Relaxed structures: Pm-3m TmIn3(111) on I4/mmm In(101)

1 cell of TmIn3(111) on 4 of In(101), with [1-10] along [010]; the film is strained by +3.3% and +2.7% in the plane and −1.8% along its normal. The learned potential PET-MAD placed the film on the substrate, for up to three pairs of terminations. DFT then relaxed up to 6 Å on each side of the interface, with the rest of the substrate held and the rest of the film rigid, and the same atoms of each slab alone.

The interface (35 In and 5 Tm atoms), relaxed in r2SCAN+rVV10:
40
Lattice="6.614 0 0 3.307 5.7638 0 0 0 38.4" pbc="T T F"
In 1.653 1.05 7.284
In 4.96 1.05 7.284
In 3.307 3.932 7.284
In 6.614 3.932 7.284
In 3.307 0.064 9.992
In 6.614 0.064 9.992
In 4.961 2.946 9.992
In 8.268 2.946 9.992
In 3.307 1.969 12.623
In 6.614 1.969 12.623
In 4.96 4.851 12.623
In 8.267 4.851 12.623
In 1.605 1.03 15.308
In 3.223 3.891 15.305
In 6.56 3.902 15.305
In 4.913 1.025 15.37
In 3.241 0.059 17.97
In 6.586 0.068 17.976
In 4.914 2.955 17.977
In 8.216 2.961 17.976
In 3.233 1.976 20.59
In 6.565 1.975 20.597
In 8.209 4.837 20.593
Tm 4.904 4.853 20.651
In 1.589 1.004 23.203
Tm 4.893 1.001 23.197
In 3.253 3.891 23.215
In 6.552 3.885 23.202
In 3.239 0.041 25.772
In 6.542 0.038 25.775
In 4.891 2.918 25.773
Tm 8.198 2.92 25.772
Tm 4.893 4.841 28.346
In 3.211 1.973 28.401
In 6.566 1.97 28.4
In 8.196 4.804 28.404
Tm 4.886 0.985 30.904
In 1.587 1.046 31.096
In 6.579 3.845 31.1
In 3.212 3.85 31.1

The strained slab of Pm-3m TmIn3(111) alone (15 In and 5 Tm atoms), relaxed in r2SCAN+rVV10:
20
Lattice="6.614 0 0 3.307 5.7638 0 0 0 24" pbc="T T F"
In 3.233 2.012 6.671
In 6.598 1.992 6.678
In 8.242 4.805 6.676
Tm 4.917 4.856 6.98
In 1.608 1.049 9.398
Tm 4.909 1.002 9.439
In 3.215 3.861 9.398
In 6.604 3.869 9.398
In 3.253 0.042 12.001
In 6.556 0.038 12.003
In 4.905 2.918 12.002
Tm 8.211 2.92 12.001
In 3.225 1.973 14.63
In 6.579 1.97 14.629
Tm 4.906 4.841 14.575
In 8.21 4.804 14.632
Tm 4.9 0.985 17.132
In 1.601 1.046 17.324
In 6.592 3.845 17.328
In 3.226 3.851 17.329
